Relaxed structures from a DFT study of the Frank partial of interstitial type in BP (F-43m)

They can include metastable forms and reference structures, such as a clean host or a free molecule. Learned potentials proposed many of the starting structures, and made any amorphous part.

A clean dipole's atoms and cell (156 B and 156 P atoms), relaxed in r2SCAN:
312
Lattice="16.7456 -16.9904 -0.0443 16.963 16.9904 -0.0379 0 0 6.4152" pbc="T T T"
P 23.23 10.547 -0.053
B 21.201 -10.385 -0.046
P 9.995 -8.571 -0.019
P 21.229 -8.433 -0.026
P 15.604 -8.202 -0.024
B 23.128 -7.968 -0.015
B 11.829 -7.696 -0.016
B 17.485 -7.573 -0.021
P 23.147 -5.978 -0.002
P 11.831 -5.694 0.001
P 17.508 -5.608 0
B 8.105 -5.505 -0.014
B 25.032 -5.501 -0.005
B 13.708 -4.955 0.005
B 19.414 -5.022 0.005
P 8.074 -3.519 -0.006
P 25.077 -3.492 0.015
P 13.72 -2.958 0.027
P 19.454 -3.03 0.031
B 9.886 -2.391 0.038
B 21.37 -2.441 0.047
B 15.636 -2.298 0.028
P 15.688 -0.308 0.048
P 17.624 2.313 0.028
P 23.389 2.396 0.034
P 11.899 2.458 0.049
B 13.808 3.046 0.032
B 19.534 2.975 0.027
B 8.162 3.497 0.039
B 25.18 3.456 -0.045
P 13.836 5.034 0.012
P 19.534 4.971 0.001
P 8.202 5.502 0.029
P 25.142 5.487 -0.04
B 15.737 5.618 0.002
B 21.405 5.713 -0.009
B 10.093 5.981 0.023
P 15.749 7.58 -0.019
P 21.4 7.711 -0.029
P 10.106 7.967 0.016
B 17.625 8.209 -0.027
B 12.005 8.432 -0.01
B 23.23 8.587 -0.042
P 21.403 -0.395 0.121
P 10.047 -0.163 0.147
B 17.59 0.322 0.051
B 11.937 0.416 0.087
B 23.33 0.234 0.21
B 28.199 -0.911 1.296
P 29.943 -1.6 1.387
P 6.699 -1.286 1.419
P 28.267 0.938 1.409
B 31.68 1.637 1.435
P 16.489 -16.016 1.478
P 20.147 -13.474 1.522
P 14.691 -13.399 1.525
B 16.515 -12.737 1.528
P 27.902 -3.951 1.485
B 29.811 -3.52 1.475
B 4.873 -0.955 1.5
P 4.946 0.901 1.475
B 3.212 1.602 1.513
B 27.958 4.027 1.518
B 22.255 11.05 1.549
P 16.692 12.741 1.527
B 18.51 13.401 1.524
P 18.452 15.357 1.49
B 16.685 16.025 1.484
P 22.114 -11.107 1.554
P 10.957 -11.046 1.573
P 16.526 -10.799 1.553
B 12.794 -10.248 1.566
B 18.393 -10.193 1.556
P 24.046 -8.73 1.586
P 12.788 -8.287 1.584
P 18.417 -8.247 1.578
B 9.046 -8.023 1.587
B 20.314 -7.707 1.583
B 14.655 -7.568 1.585
P 25.949 -6.279 1.582
P 9.057 -6.04 1.591
P 20.343 -5.73 1.604
P 14.664 -5.595 1.604
B 22.247 -5.203 1.61
B 10.868 -5.084 1.609
B 16.561 -4.944 1.607
P 5.238 -4.024 1.573
P 22.299 -3.179 1.64
B 7.032 -3.143 1.596
P 10.854 -3.024 1.636
P 16.589 -2.965 1.628
B 12.766 -2.292 1.637
B 18.504 -2.343 1.635
P 20.496 2.316 1.633
P 14.756 2.355 1.638
B 16.668 2.976 1.63
B 22.397 3.044 1.626
P 26.162 3.117 1.605
B 10.971 3.213 1.648
B 5.317 3.954 1.573
P 16.685 4.955 1.609
P 22.372 5.099 1.593
P 11.008 5.22 1.628
B 18.577 5.607 1.602
B 12.906 5.744 1.614
B 24.176 6.053 1.559
B 7.283 6.277 1.627
P 18.576 7.579 1.58
P 12.925 7.713 1.595
P 24.184 8.035 1.553
B 14.818 8.252 1.582
B 20.439 8.298 1.572
B 9.188 8.728 1.624
P 14.832 10.196 1.559
P 20.422 10.255 1.554
B 16.693 10.803 1.551
B 11.114 11.108 1.565
B 24.214 -2.653 1.669
P 12.853 -0.274 1.677
P 18.537 -0.347 1.656
B 20.432 0.295 1.685
B 14.748 0.359 1.657
P 9.071 2.686 1.666
B 9.146 0.656 1.782
P 24.228 -0.558 1.903
B 26.528 1.309 1.947
B 25.917 0.048 2.803
P 27.284 -1.333 2.915
P 7.461 0.087 2.902
B 30.808 -0.955 3.008
P 30.862 0.97 3.039
B 29.106 1.608 3.022
B 17.335 -15.358 3.089
P 17.409 -13.403 3.127
B 13.783 -12.758 3.138
B 19.259 -12.794 3.13
B 27.011 -3.228 3.094
P 4.088 -1.607 3.115
B 2.317 -0.968 3.128
P 2.355 0.957 3.12
B 5.925 1.327 3.066
P 28.948 3.509 3.099
B 26.95 6.464 3.143
P 13.953 12.795 3.128
P 19.424 12.766 3.133
B 15.796 13.404 3.125
P 15.829 15.361 3.079
P 19.303 -10.873 3.155
P 13.754 -10.832 3.162
B 21.201 -10.385 3.161
B 15.6 -10.152 3.163
P 9.993 -8.564 3.19
P 21.229 -8.432 3.182
P 15.605 -8.202 3.183
B 23.128 -7.968 3.191
B 11.828 -7.694 3.192
B 17.485 -7.573 3.186
P 23.148 -5.979 3.206
P 11.831 -5.693 3.209
P 17.507 -5.609 3.206
B 8.106 -5.508 3.193
B 25.036 -5.503 3.202
B 13.709 -4.954 3.213
B 19.411 -5.024 3.212
B 4.26 -3.511 3.167
P 8.074 -3.52 3.202
P 25.084 -3.498 3.227
P 13.72 -2.958 3.235
P 19.449 -3.034 3.234
B 9.886 -2.392 3.246
B 21.358 -2.443 3.25
B 15.638 -2.298 3.236
P 17.628 2.313 3.237
P 23.362 2.422 3.244
B 13.807 3.046 3.239
B 19.539 2.974 3.235
P 6.221 3.22 3.171
B 8.162 3.497 3.247
B 25.126 3.588 3.179
P 13.835 5.034 3.22
P 19.537 4.969 3.209
P 8.202 5.502 3.237
P 25.112 5.545 3.171
B 15.736 5.618 3.21
B 21.411 5.708 3.198
B 10.093 5.981 3.231
P 15.749 7.58 3.189
P 21.403 7.707 3.178
P 10.106 7.968 3.223
B 17.625 8.209 3.181
B 12.005 8.433 3.196
B 23.237 8.573 3.165
P 17.62 10.158 3.159
P 12.025 10.384 3.172
P 23.233 10.54 3.154
B 19.462 10.838 3.154
B 13.919 10.873 3.158
P 21.351 -0.397 3.304
P 15.693 -0.308 3.258
B 17.6 0.323 3.261
B 11.936 0.416 3.295
P 11.899 2.458 3.256
P 10.046 -0.163 3.355
B 23.218 0.208 3.394
B 26.391 1.189 4.414
B 28.269 -0.912 4.527
P 29.983 -1.606 4.621
P 6.701 -1.285 4.626
P 28.255 0.947 4.575
P 16.487 -16.017 4.696
P 20.147 -13.474 4.729
P 14.691 -13.399 4.736
B 16.515 -12.737 4.738
P 27.913 -3.96 4.696
B 29.819 -3.523 4.687
B 4.875 -0.955 4.707
P 4.946 0.902 4.681
B 3.213 1.603 4.719
B 31.678 1.637 4.658
P 26.151 3.057 4.716
B 27.943 4.005 4.707
P 16.69 12.743 4.735
B 18.509 13.401 4.732
P 18.447 15.357 4.695
B 16.676 16.024 4.69
P 10.95 -11.059 4.772
P 22.114 -11.107 4.761
P 16.526 -10.801 4.761
B 12.79 -10.253 4.771
B 18.391 -10.196 4.764
P 24.047 -8.729 4.794
P 12.786 -8.29 4.79
P 18.413 -8.251 4.785
B 9.045 -8.022 4.798
B 20.308 -7.714 4.79
B 14.654 -7.57 4.792
P 25.951 -6.278 4.791
P 9.057 -6.04 4.8
P 20.333 -5.742 4.81
P 14.664 -5.595 4.812
B 22.229 -5.223 4.816
B 10.868 -5.084 4.817
B 16.562 -4.943 4.815
P 5.238 -4.024 4.778
P 22.264 -3.217 4.843
B 7.032 -3.143 4.803
P 10.853 -3.024 4.843
P 16.591 -2.964 4.836
B 12.765 -2.292 4.844
B 18.51 -2.341 4.845
P 20.499 2.317 4.848
P 14.755 2.355 4.844
B 16.668 2.976 4.836
B 22.397 3.05 4.844
B 5.317 3.954 4.78
P 16.685 4.954 4.816
P 22.372 5.102 4.81
P 11.008 5.22 4.836
B 18.577 5.607 4.808
B 12.906 5.745 4.821
B 24.175 6.055 4.788
B 7.283 6.278 4.835
P 18.576 7.579 4.787
P 12.925 7.714 4.803
P 24.184 8.036 4.777
B 14.817 8.253 4.79
B 20.439 8.297 4.778
B 9.189 8.729 4.832
P 14.831 10.197 4.766
P 20.423 10.255 4.76
B 16.692 10.804 4.759
B 22.255 11.049 4.754
B 11.119 11.102 4.776
B 24.15 -2.703 4.861
P 12.852 -0.274 4.884
P 18.547 -0.346 4.875
B 20.452 0.298 4.906
B 14.746 0.359 4.863
P 9.071 2.687 4.874
B 10.972 3.214 4.856
P 24.049 -0.643 5.006
B 9.146 0.657 4.99
B 25.812 -0.112 5.209
P 27.188 -1.307 6.065
P 7.462 0.089 6.111
B 30.823 -0.95 6.227
P 30.815 0.975 6.248
B 29.021 1.614 6.216
B 17.345 -15.358 6.296
P 17.412 -13.403 6.335
B 13.771 -12.762 6.345
B 19.26 -12.794 6.338
B 27.001 -3.221 6.279
P 4.087 -1.609 6.321
B 2.316 -0.969 6.334
P 2.361 0.956 6.327
B 5.923 1.328 6.274
P 28.922 3.514 6.305
B 26.958 6.451 6.349
P 13.954 12.792 6.339
P 19.425 12.765 6.34
B 15.795 13.406 6.335
P 15.837 15.365 6.297
P 19.304 -10.873 6.362
P 13.749 -10.834 6.37
B 15.597 -10.153 6.37
B 4.261 -3.513 6.375
P 6.221 3.22 6.379
P 17.62 10.158 6.366
P 12.026 10.382 6.382
B 19.462 10.837 6.361
B 13.92 10.871 6.367
